Relaxed structures from a DFT study of these cases:
- the reaction C4H10O3P* + H2O → BuPO3H2 + OH* at a full inhibitor layer of butylphosphonic acid (bound by BuPO3H2 + OH* → PC4H10O3* + H2O; 3.3 per nm²) on amorphous HfO2 with 6.7 OH per nm²
- H2O adsorbed on a full inhibitor layer of butylphosphonic acid (bound by BuPO3H2 + OH* → PC4H10O3* + H2O; 3.3 per nm²) on amorphous HfO2 with 6.7 OH per nm²

They can include metastable forms and reference structures, such as a clean host or a free molecule. Learned potentials proposed many of the starting structures, and made any amorphous part.

A slab (C16H52Hf28O72P4), relaxed in r2SCAN+rVV10 with the first 49 atoms held:
172
Lattice="11.0452 0 0 -0.3012 10.8186 0 0 0 35" pbc="T T F"
H 3.936 6.808 6
O 4.147 7.473 6.655
H 0.503 1.544 7.021
H 2.618 3.776 7.005
O 1.034 0.885 7.479
O 1.971 3.436 7.627
H 6.892 8.544 7.691
O 1.544 9.102 7.869
O 9.528 8.735 8.066
Hf 3.057 7.979 8.209
H 4.377 10.627 8.22
O 2.018 6.307 8.3
O 4.565 9.685 8.311
O 6.901 8.257 8.61
Hf -0.088 9.996 8.559
O 10.165 4.413 8.75
Hf 2.333 1.742 8.914
O 4.261 1.958 8.916
Hf 1.026 4.792 8.981
H 6.879 6.044 8.958
O 9.872 0.572 9.287
O 6.962 5.309 9.578
O 7.571 2.533 9.751
Hf 8.725 8.243 9.782
O 1.72 0.124 9.932
Hf 5.617 9.168 10.042
O 1.548 3.061 10.13
Hf 8.717 4.309 10.109
O 3.958 7.954 10.117
Hf 5.618 2.347 10.356
O 9.403 6.454 10.389
O 10.53 9.066 10.431
O 5.564 0.263 10.567
Hf 8.797 1.012 10.78
O 7.66 9.826 10.836
O 0.983 5.385 10.872
O 5.046 4.194 10.951
O 6.887 7.56 10.973
O 9.74 2.813 11.216
Hf 6.206 5.764 11.69
O 1.466 8.172 11.661
Hf 0.733 10.249 11.7
Hf -0.152 6.857 11.828
Hf 0.517 3.438 11.92
O 7.726 4.499 11.956
O 4.279 2.079 12.061
O 6.846 1.814 12.203
Hf 3.387 7.977 12.179
O 5.192 9.052 12.168
O 9.939 0.173 12.269
O 0.976 1.462 12.327
O 4.211 6.098 12.374
O 2.793 10.128 12.556
Hf 5.198 0.314 12.676
Hf 4.019 4.004 12.749
O 10.342 5.02 12.651
Hf 7.395 8.704 12.734
O 9.41 8.084 12.755
O 2.132 3.807 13.175
O 6.789 6.852 13.402
O 6.703 10.456 13.506
Hf 7.422 3.086 13.643
O 0.42 9.871 13.689
O 0.369 6.863 13.938
Hf 10.805 1.056 13.989
O 5.619 4.126 13.956
O 8.859 1.774 14.246
O 0.005 3.125 14.241
O 3.071 8.025 14.241
O 4.345 0.217 14.521
O 8.233 4.785 14.617
Hf 10.233 5.057 14.67
Hf 10.157 8.557 14.712
Hf 2.218 10.06 14.698
O 7.961 8.724 14.791
H 4.759 6.955 14.923
O 1.629 1.122 15.034
O 6.451 1.782 15.009
O 3.25 5.103 15.095
Hf 7.943 0.149 15.191
Hf 1.884 3.33 15.267
Hf 7.421 6.661 15.334
Hf 1.922 6.821 15.44
O 9.643 10.509 15.37
O 5.325 6.567 15.607
O 3.807 2.746 15.696
O 9.503 6.799 15.715
O 0.869 5.106 15.796
O 0.937 8.609 15.804
Hf 4.96 4.495 16.057
Hf 4.919 1.123 16.23
H 8.758 2.403 16.63
O 6.154 10.466 16.584
O 9.776 3.711 16.736
O 3.207 10.114 16.665
O 6.872 5.185 16.768
H 6.123 9.53 16.843
O 8.249 1.609 16.966
H 7.538 4.524 16.984
O 7.302 7.951 17.148
H 7.373 2.011 17.231
O 1.146 2.948 17.209
O 5.873 2.774 17.311
H 9.558 6.912 17.349
O 2.594 6.937 17.394
P 10.807 3.251 17.772
H 1.213 0.597 17.901
O 4.129 4.987 17.867
H 9.472 1.575 18.085
O 4.119 0.985 18.242
H 5.51 2.846 18.203
H 0.877 9.675 18.169
P 3.033 10.486 18.17
O 9.377 7.105 18.322
P 3.615 6.346 18.378
O 10.318 1.907 18.463
P 7.968 7.775 18.491
C 1.303 10.617 18.535
O 4.762 7.331 18.619
H 8.758 9.995 18.598
H 0.092 5.371 18.773
H 4.171 8.592 18.858
H 6.214 10.023 19.012
O 3.621 9.447 19.14
C 10.894 4.375 19.154
H 6.134 6.96 19.163
C 8.241 9.341 19.311
H 8.769 4.736 19.388
O 7.12 6.887 19.446
H 7.84 1.215 19.611
H 1.85 2.105 19.837
H 0.685 4.029 19.769
C 6.942 9.975 19.823
H 1.881 5.611 19.853
C 1.257 0.046 20.003
C 9.616 4.398 19.994
C 2.85 6.087 19.975
H 0.17 0.142 20.064
H 8.943 9.148 20.129
H 9.39 3.378 20.322
C 7.424 0.563 20.388
H 2.669 7.088 20.383
H 3.844 4.254 20.508
H 6.431 0.962 20.618
C 1.894 1.306 20.585
H 6.508 9.326 20.59
H 1.238 9.996 20.606
H 2.96 1.13 20.763
C 3.741 5.268 20.91
H 4.751 5.694 20.936
H 9.913 6.328 20.891
C 9.751 5.295 21.218
H 9.319 0.284 21.426
C 8.302 0.623 21.63
H 7.632 5.522 21.589
H 0.174 2.037 21.679
H 10.649 5.003 21.777
C 1.211 1.746 21.872
H 8.373 1.643 22.013
C 8.531 5.215 22.126
H 1.72 2.594 22.332
H 2.164 4.816 22.298
C 3.19 5.2 22.329
H 7.592 10.815 22.427
H 8.379 4.193 22.482
H 1.192 0.935 22.605
H 3.121 6.213 22.739
H 4.107 3.306 22.852
H 8.64 5.856 23.002
C 4.046 4.328 23.237
H 5.065 4.715 23.302
H 3.64 4.279 24.249

A slab (C16H52Hf28O72P4), relaxed in r2SCAN+rVV10 with the first 49 atoms held:
172
Lattice="11.0452 0 0 -0.3012 10.8186 0 0 0 35" pbc="T T F"
H 3.936 6.808 6
O 4.147 7.473 6.655
H 0.503 1.544 7.021
H 2.618 3.776 7.005
O 1.034 0.885 7.479
O 1.971 3.436 7.627
H 6.892 8.544 7.691
O 1.544 9.102 7.869
O 9.528 8.735 8.066
Hf 3.057 7.979 8.209
H 4.377 10.627 8.22
O 2.018 6.307 8.3
O 4.565 9.685 8.311
O 6.901 8.257 8.61
Hf -0.088 9.996 8.559
O 10.165 4.413 8.75
Hf 2.333 1.742 8.914
O 4.261 1.958 8.916
Hf 1.026 4.792 8.981
H 6.879 6.044 8.958
O 9.872 0.572 9.287
O 6.962 5.309 9.578
O 7.571 2.533 9.751
Hf 8.725 8.243 9.782
O 1.72 0.124 9.932
Hf 5.617 9.168 10.042
O 1.548 3.061 10.13
Hf 8.717 4.309 10.109
O 3.958 7.954 10.117
Hf 5.618 2.347 10.356
O 9.403 6.454 10.389
O 10.53 9.066 10.431
O 5.564 0.263 10.567
Hf 8.797 1.012 10.78
O 7.66 9.826 10.836
O 0.983 5.385 10.872
O 5.046 4.194 10.951
O 6.887 7.56 10.973
O 9.74 2.813 11.216
Hf 6.206 5.764 11.69
O 1.466 8.172 11.661
Hf 0.733 10.249 11.7
Hf -0.152 6.857 11.828
Hf 0.517 3.438 11.92
O 7.726 4.499 11.956
O 4.279 2.079 12.061
O 6.846 1.814 12.203
Hf 3.387 7.977 12.179
O 5.192 9.052 12.168
O 9.924 0.169 12.276
O 0.971 1.453 12.335
O 4.212 6.098 12.377
O 10.352 5.022 12.647
O 2.785 10.126 12.553
Hf 5.193 0.311 12.681
Hf 7.391 8.709 12.736
Hf 4.029 4.006 12.753
O 9.406 8.083 12.759
O 2.14 3.781 13.158
O 6.772 6.86 13.404
O 6.699 10.452 13.51
Hf 7.439 3.059 13.659
O 0.408 9.879 13.697
O 0.373 6.886 13.926
Hf 10.78 1.053 13.987
O 5.632 4.081 13.964
O 0.002 3.118 14.222
O 3.09 8.049 14.242
O 8.847 1.736 14.293
O 4.29 0.277 14.507
O 8.238 4.791 14.568
Hf 10.239 5.058 14.668
Hf 10.158 8.547 14.719
Hf 2.204 10.078 14.703
O 7.974 8.719 14.804
H 4.778 6.928 14.942
O 3.29 5.069 15.036
O 1.57 1.126 15.092
O 6.469 1.753 15.056
Hf 7.926 0.094 15.237
Hf 1.906 3.341 15.231
Hf 7.431 6.628 15.32
Hf 1.941 6.833 15.408
O 9.657 10.508 15.438
O 5.338 6.543 15.632
O 3.787 2.713 15.742
O 0.917 5.117 15.725
O 9.511 6.788 15.71
O 0.945 8.602 15.807
Hf 4.981 4.449 16.044
Hf 4.941 1.093 16.246
O 5.97 10.255 16.372
O 9.821 3.861 16.653
O 6.908 5.108 16.716
H 5.934 9.34 16.678
O 3.139 10.158 16.689
H 7.576 4.426 16.859
O 7.99 1.15 17.213
H 10.737 1.067 17.174
O 1.193 3.107 17.246
O 7.306 7.836 17.173
H 7.324 1.875 17.328
O 5.86 2.766 17.318
O 2.623 6.894 17.347
H 9.542 6.737 17.386
H 8.862 1.459 17.545
P 10.772 3.215 17.629
O 4.146 4.929 17.85
O 10.354 1.657 17.851
H 0.785 10.153 18.039
H 1.549 1.043 18.13
H 5.491 2.846 18.206
P 3.067 10.473 18.212
O 4.318 0.853 18.318
P 3.54 6.236 18.383
O 9.312 6.831 18.36
P 7.927 7.556 18.518
C 1.686 0.065 18.596
O 4.637 7.214 18.819
H 8.799 9.742 18.776
H 4.057 8.476 18.946
H 8.39 4.271 19.013
H 6.283 9.913 18.961
H 10.766 4.935 19.227
H 6.053 6.796 19.21
O 3.461 9.328 19.151
C 10.497 3.876 19.265
O 7.045 6.652 19.424
C 8.214 9.071 19.417
H 1.84 5.048 19.493
H 8.746 2.68 19.679
C 9.039 3.734 19.71
C 2.576 5.786 19.82
C 6.898 9.728 19.846
H 7.909 0.922 19.895
H 0.13 3.373 19.961
C 1.287 0.102 20.067
H 0.222 0.363 20.115
H 2.033 6.677 20.153
H 8.837 8.815 20.279
H 2.083 2.074 20.41
H 6.34 9.036 20.485
H 1.085 9.92 20.499
C 7.4 0.233 20.575
H 3.97 4.326 20.571
H 6.414 0.668 20.765
C 2.079 1.097 20.908
H 6.679 4.604 20.871
C 3.446 5.216 20.939
H 3.127 0.783 20.957
C 8.798 4.268 21.116
H 9.056 5.331 21.142
H 4.222 5.943 21.205
H 7.076 3.018 21.542
C 7.35 4.076 21.55
H 8.9 10.589 21.714
H 9.473 3.762 21.817
C 8.179 0.12 21.879
H 1.875 4.122 21.92
C 2.65 4.851 22.185
C 1.502 1.219 22.312
H 0.477 1.599 22.281
H 8.247 1.086 22.383
H 7.178 4.458 22.558
H 2.121 5.738 22.55
H 7.394 10.238 22.565
H 1.473 0.243 22.805
H 2.09 1.89 22.939
H 4.071 3.397 22.937
C 3.54 4.288 23.284
H 4.293 5.019 23.586
H 2.966 4.013 24.171

A slab (C16H50Hf28O71P4), relaxed in r2SCAN+rVV10 with the first 49 atoms held:
169
Lattice="11.0452 0 0 -0.3012 10.8186 0 0 0 35" pbc="T T F"
H 3.936 6.808 6
O 4.147 7.473 6.655
H 0.503 1.544 7.021
H 2.618 3.776 7.005
O 1.034 0.885 7.479
O 1.971 3.436 7.627
H 6.892 8.544 7.691
O 1.544 9.102 7.869
O 9.528 8.735 8.066
Hf 3.057 7.979 8.209
H 4.377 10.627 8.22
O 2.018 6.307 8.3
O 4.565 9.685 8.311
O 6.901 8.257 8.61
Hf -0.088 9.996 8.559
O 10.165 4.413 8.75
Hf 2.333 1.742 8.914
O 4.261 1.958 8.916
Hf 1.026 4.792 8.981
H 6.879 6.044 8.958
O 9.872 0.572 9.287
O 6.962 5.309 9.578
O 7.571 2.533 9.751
Hf 8.725 8.243 9.782
O 1.72 0.124 9.932
Hf 5.617 9.168 10.042
O 1.548 3.061 10.13
Hf 8.717 4.309 10.109
O 3.958 7.954 10.117
Hf 5.618 2.347 10.356
O 9.403 6.454 10.389
O 10.53 9.066 10.431
O 5.564 0.263 10.567
Hf 8.797 1.012 10.78
O 7.66 9.826 10.836
O 0.983 5.385 10.872
O 5.046 4.194 10.951
O 6.887 7.56 10.973
O 9.74 2.813 11.216
Hf 6.206 5.764 11.69
O 1.466 8.172 11.661
Hf 0.733 10.249 11.7
Hf -0.152 6.857 11.828
Hf 0.517 3.438 11.92
O 7.726 4.499 11.956
O 4.279 2.079 12.061
O 6.846 1.814 12.203
Hf 3.387 7.977 12.179
O 5.192 9.052 12.168
O 9.948 0.156 12.264
O 0.98 1.451 12.312
O 4.2 6.091 12.369
O 10.35 5.025 12.638
O 2.826 10.14 12.577
Hf 5.16 0.304 12.67
Hf 7.392 8.704 12.728
Hf 4.015 4.007 12.761
O 9.409 8.074 12.767
O 2.134 3.746 13.199
O 6.734 6.881 13.392
O 6.694 10.461 13.496
Hf 7.45 3.099 13.644
O 0.457 9.864 13.688
O 0.381 6.851 13.946
Hf 10.823 1.048 13.978
O 5.612 4.066 13.971
O 8.879 1.762 14.223
O -0.014 3.124 14.203
O 3.089 8.022 14.241
O 8.208 4.88 14.486
O 4.415 0.253 14.568
Hf 10.215 5.085 14.676
Hf 10.175 8.558 14.722
Hf 2.259 10.069 14.717
O 7.944 8.734 14.793
O 1.657 1.113 15.004
O 3.251 5.08 15.05
H 4.731 6.978 14.958
Hf 7.964 0.142 15.129
O 6.591 1.814 15.144
Hf 1.846 3.294 15.261
Hf 7.401 6.672 15.307
O 9.657 10.494 15.335
Hf 1.929 6.797 15.416
O 5.307 6.569 15.622
O 9.49 6.826 15.713
O 3.771 2.722 15.766
O 0.881 5.061 15.815
O 0.965 8.608 15.797
Hf 4.957 4.486 16.058
Hf 5.008 1.174 16.302
O 9.533 4.049 16.534
O 6.889 5.151 16.684
O 3.24 10.124 16.696
O 6.35 10.586 16.712
H 7.584 4.489 16.813
O 0.604 2.667 17.007
H 6.349 9.656 17.005
O 7.227 7.903 17.189
O 5.831 2.852 17.346
P 10.251 3.067 17.43
H 9.454 6.74 17.396
O 2.569 6.919 17.369
O 9.343 1.718 17.453
H 8.424 1.958 17.665
H 1.184 0.51 17.872
O 4.077 4.938 17.855
H 5.422 2.944 18.215
P 3.078 10.497 18.195
O 4.176 0.985 18.29
P 3.423 6.205 18.424
O 9.202 6.818 18.365
P 7.824 7.555 18.532
H 0.914 9.715 18.597
C 1.367 10.713 18.636
H 8.75 9.706 18.911
H 8.076 4.129 19.023
O 4.475 7.164 18.983
H 4.02 8.494 18.997
C 10.197 3.692 19.112
H 10.548 4.727 19.055
H 5.931 6.778 19.234
O 3.663 9.468 19.173
H 6.35 10.19 19.186
H 1.762 4.825 19.389
O 6.931 6.622 19.395
C 8.137 9.019 19.506
H 0.704 7.028 19.62
H 10.903 3.129 19.728
C 8.786 3.651 19.707
H 10.474 0.907 19.835
H 8.47 2.607 19.819
C 2.364 5.661 19.76
C 1.538 0.525 20.026
H 1.879 1.565 19.972
C 6.862 9.698 20.015
C 1.481 6.762 20.346
H 8.755 8.681 20.343
H 6.17 8.942 20.4
H 3.033 5.253 20.526
H 2.075 7.669 20.512
C 0.116 0.476 20.571
H 2.206 0.019 20.732
H 10.559 10.247 20.684
H 8.162 0.635 20.771
H 8.912 5.401 20.937
H 6.534 4.574 20.993
C 8.681 4.339 21.062
C 7.127 10.719 21.12
H 6.5 0.452 21.298
H 0.307 5.387 21.508
H 10.103 7.547 21.496
H 9.436 3.927 21.741
C 7.294 4.177 21.669
C 0.836 6.334 21.659
H 0.327 2.233 21.828
C -0.01 1.195 21.906
H 7.069 3.123 21.851
C -0.128 7.376 22.205
H 10.006 1.205 22.268
H 8.581 9.616 22.321
H 1.623 6.131 22.394
H 0.377 8.332 22.369
C 7.602 10.09 22.424
H 7.208 4.709 22.618
H 0.608 0.713 22.668
H 6.897 9.326 22.762
H 7.99 0.018 23.216
H 10.472 7.064 23.151

A slab (C12H41Hf28O69P3), relaxed in r2SCAN+rVV10 with the first 49 atoms held:
153
Lattice="11.0452 0 0 -0.3012 10.8186 0 0 0 35" pbc="T T F"
H 3.936 6.808 6
O 4.147 7.473 6.655
H 0.503 1.544 7.021
H 2.618 3.776 7.005
O 1.034 0.885 7.479
O 1.971 3.436 7.627
H 6.892 8.544 7.691
O 1.544 9.102 7.869
O 9.528 8.735 8.066
Hf 3.057 7.979 8.209
H 4.377 10.627 8.22
O 2.018 6.307 8.3
O 4.565 9.685 8.311
O 6.901 8.257 8.61
Hf -0.088 9.996 8.559
O 10.165 4.413 8.75
Hf 2.333 1.742 8.914
O 4.261 1.958 8.916
Hf 1.026 4.792 8.981
H 6.879 6.044 8.958
O 9.872 0.572 9.287
O 6.962 5.309 9.578
O 7.571 2.533 9.751
Hf 8.725 8.243 9.782
O 1.72 0.124 9.932
Hf 5.617 9.168 10.042
O 1.548 3.061 10.13
Hf 8.717 4.309 10.109
O 3.958 7.954 10.117
Hf 5.618 2.347 10.356
O 9.403 6.454 10.389
O 10.53 9.066 10.431
O 5.564 0.263 10.567
Hf 8.797 1.012 10.78
O 7.66 9.826 10.836
O 0.983 5.385 10.872
O 5.046 4.194 10.951
O 6.887 7.56 10.973
O 9.74 2.813 11.216
Hf 6.206 5.764 11.69
O 1.466 8.172 11.661
Hf 0.733 10.249 11.7
Hf -0.152 6.857 11.828
Hf 0.517 3.438 11.92
O 7.726 4.499 11.956
O 4.279 2.079 12.061
O 6.846 1.814 12.203
Hf 3.387 7.977 12.179
O 5.192 9.052 12.168
O 9.944 0.178 12.274
O 0.981 1.473 12.346
O 4.216 6.106 12.386
O 10.314 5.02 12.591
O 2.804 10.145 12.556
Hf 5.161 0.303 12.657
Hf 7.4 8.692 12.724
Hf 4.017 3.978 12.783
O 9.411 8.093 12.762
O 2.111 3.878 13.148
O 6.84 6.834 13.398
O 6.695 10.459 13.467
Hf 7.442 3.113 13.643
O 0.426 9.888 13.692
O 5.675 4.2 13.931
O 0.366 6.863 13.915
Hf 10.816 1.07 14.005
O 3.031 8.036 14.241
O 8.868 1.767 14.253
O -0.02 3.151 14.304
O 4.4 0.199 14.54
Hf 10.267 5.139 14.576
O 8.307 4.739 14.691
Hf 10.144 8.592 14.728
Hf 2.233 10.057 14.707
O 7.926 8.745 14.798
H 4.735 7.035 14.912
Hf 7.919 0.142 15.11
O 1.622 1.121 15.068
O 6.561 1.82 15.102
O 3.175 5.168 15.137
Hf 1.87 3.328 15.345
Hf 7.418 6.661 15.342
O 3.897 2.787 15.352
O 9.621 10.523 15.38
Hf 1.879 6.812 15.454
O 5.312 6.627 15.575
O 9.488 6.834 15.689
O 0.906 8.633 15.797
O 0.757 5.098 15.86
Hf 4.9 4.571 16.041
Hf 4.945 1.225 16.21
O 6.829 5.193 16.734
O 3.197 10.096 16.662
O 6.267 10.624 16.67
H 7.367 4.44 16.991
H 6.22 9.697 16.959
O 7.206 7.902 17.176
O 5.647 2.927 17.284
O 1.799 3.067 17.297
O 2.565 7.026 17.351
H 1.12 0.569 17.505
H 9.436 6.786 17.528
H 2.428 2.543 17.803
O 4.126 5.095 17.87
P 2.913 10.565 18.113
O 3.967 1.091 18.155
H 5.308 3.014 18.181
C 1.473 0.017 18.383
P 3.371 6.3 18.443
H 0.675 9.86 18.376
O 9.112 6.83 18.461
P 7.733 7.588 18.559
H 10.718 1.983 18.709
H 8.577 9.774 18.804
H 1.518 5.021 19.089
O 4.336 7.297 19.093
H 3.83 8.635 19.073
H 6.024 9.878 19.075
O 3.448 9.612 19.19
H 5.812 6.895 19.299
O 6.81 6.691 19.418
C 8.008 9.105 19.46
C 10.84 1.432 19.648
C 2.187 5.695 19.638
H 0.955 7.462 19.557
H 10.091 0.634 19.652
C 1.189 0.817 19.66
H 1.921 1.626 19.759
H 7.705 0.971 19.882
C 6.7 9.755 19.922
C 1.423 6.83 20.32
H 8.648 8.86 20.312
H 2.729 5.091 20.373
H 1.319 0.177 20.539
C 7.202 0.296 20.584
H 6.194 9.08 20.62
H 10.63 5.79 20.711
H 6.214 0.728 20.768
C 10.614 2.371 20.824
H 9.611 2.802 20.809
H 0.284 3.197 20.794
H 2.129 7.469 20.86
C 0.346 6.335 21.278
H 10.375 8.242 21.352
H 8.699 10.682 21.742
H 10.741 1.854 21.778
C 7.979 0.222 21.892
H 0.784 5.62 21.983
C 10.75 7.484 22.043
H 8.049 1.201 22.368
H 7.188 10.361 22.594
H 9.915 7.149 22.661
H 0.431 7.976 22.695
